Relaxed surfaces of CoAgTe4 (P21/c)

Miller indices refer to the conventional cell with roughly a = 6.8 Å, b = 6.5 Å, c = 6.5 Å, beta = 90.3°. A slab's termination, or an adsorbate's site, needn't be the most stable one. Unless it was free, the lattice is the bulk crystal's, which may come from another functional.

A (010) slab (4 Ag, 4 Co and 16 Te atoms, net moment 2.7 μB), relaxed in r2SCAN+rVV10:
24
Lattice="6.5814 0 0 -0.1599 6.7508 0 0 0 26.0785" pbc="T T F"
Te 2.432 4.509 7.201
Te 0.927 0.705 7.281
Ag 0.037 3.399 8.112
Co 3.195 0.024 8.293
Te 3.97 2.493 8.499
Te 5.516 6.092 8.955
Te 2.197 6.035 10.574
Te 0.652 2.353 10.726
Ag 3.266 3.297 11.231
Co 6.402 6.688 11.417
Te 5.763 4.28 12.132
Te 4.177 0.633 12.307
Te 0.886 0.633 13.772
Te 2.473 4.28 13.946
Co 3.111 6.688 14.662
Ag -0.025 3.297 14.847
Te 3.943 2.353 15.352
Te 5.488 6.035 15.505
Te 2.225 6.092 17.124
Te 0.679 2.493 17.579
Co 6.486 0.024 17.785
Ag 3.327 3.399 17.967
Te 4.218 0.705 18.797
Te 5.722 4.509 18.878

A (001) slab (4 Ag, 4 Co and 16 Te atoms, net moment 3.4 μB), relaxed in r2SCAN+rVV10:
24
Lattice="6.5552 0 0 0 6.7527 0 0 0 26.1069" pbc="T T F"
Te 0.787 2.362 7.19
Te 4.282 0.69 7.255
Ag 3.289 3.284 8.134
Co 6.553 0.08 8.246
Te 5.876 4.319 8.563
Te 2.418 6.083 8.912
Te 5.624 0.694 10.564
Te 2.518 2.447 10.737
Ag 6.465 3.449 11.268
Co 3.247 0.041 11.413
Te 3.942 4.409 12.133
Te 0.884 6.153 12.33
Te 4.161 0.833 13.776
Te 0.664 2.577 13.974
Co 6.525 0.193 14.694
Ag 3.187 3.538 14.839
Te 5.796 4.54 15.37
Te 2.346 6.292 15.543
Te 5.695 0.903 17.195
Te 2.599 2.667 17.544
Co 3.275 0.154 17.861
Ag 0.011 3.702 17.973
Te 4.064 4.625 18.917
Te 1.004 6.296 18.852

A (100) slab (4 Ag, 4 Co and 16 Te atoms, net moment 2.8 μB), relaxed in r2SCAN+rVV10 with the first 10 atoms held:
24
Lattice="6.5814 0 0 0 6.5552 0 0 0 26.1671" pbc="T T F"
Ag 3.371 0 11.242
Ag 0.08 3.278 11.242
Te 4.116 3.966 12.216
Te 0.825 5.867 12.216
Te 4.354 0.923 13.951
Te 1.063 2.355 13.951
Co 0.16 0 14.618
Co 3.451 3.278 14.618
Te 5.838 4.2 15.284
Te 2.547 5.632 15.284
Te 4.26 0.944 7.104
Te 0.97 2.333 7.104
Co 6.567 0.062 7.943
Co 3.277 3.215 7.943
Te 5.697 4.169 8.284
Te 2.406 5.663 8.284
Te 5.925 0.699 10.315
Te 2.634 2.579 10.315
Te 6.138 0.721 17.097
Te 2.847 2.556 17.097
Ag 0.287 3.442 17.892
Ag 3.578 6.391 17.892
Te 4.327 3.9 18.981
Te 1.036 5.933 18.981

A (101) slab (6 Ag, 6 Co and 24 Te atoms, net moment 2.4 μB), relaxed in r2SCAN+rVV10:
36
Lattice="6.5552 0 0 0 9.3172 0 0 0 28.6673" pbc="T T F"
Te 5.752 2.231 7.452
Te 4.191 5.552 8.198
Te 2.252 3.52 8.558
Co 6.386 4.39 8.733
Ag 0.201 9.313 8.671
Te 3.902 0.595 9.067
Te 0.754 6.765 9.45
Ag 3.375 7.051 10.538
Co 3.286 2.306 10.858
Te 5.598 3.403 10.859
Te 0.963 1.206 11.084
Te 2.613 4.534 11.925
Te 5.854 7.228 11.864
Te 4.199 1.09 12.976
Ag 0.029 4.775 13.184
Co 0.019 9.306 13.163
Te 2.379 8.169 13.311
Te 0.689 2.186 14.318
Te 3.967 4.863 14.349
Te 5.656 8.197 15.356
Ag 3.306 2.274 15.483
Co 3.296 7.06 15.505
Te 0.921 5.959 15.692
Te 5.89 2.515 16.742
Te 2.576 9.139 16.803
Te 4.241 5.844 17.583
Te 2.321 3.646 17.808
Co 0.008 4.743 17.81
Ag 0.097 9.315 18.129
Te 4.031 0.284 19.217
Te 0.624 6.454 19.601
Co 3.108 2.659 19.934
Ag 3.479 7.053 19.996
Te 5.53 3.53 20.109
Te 0.913 1.497 20.469
Te 2.474 4.818 21.215
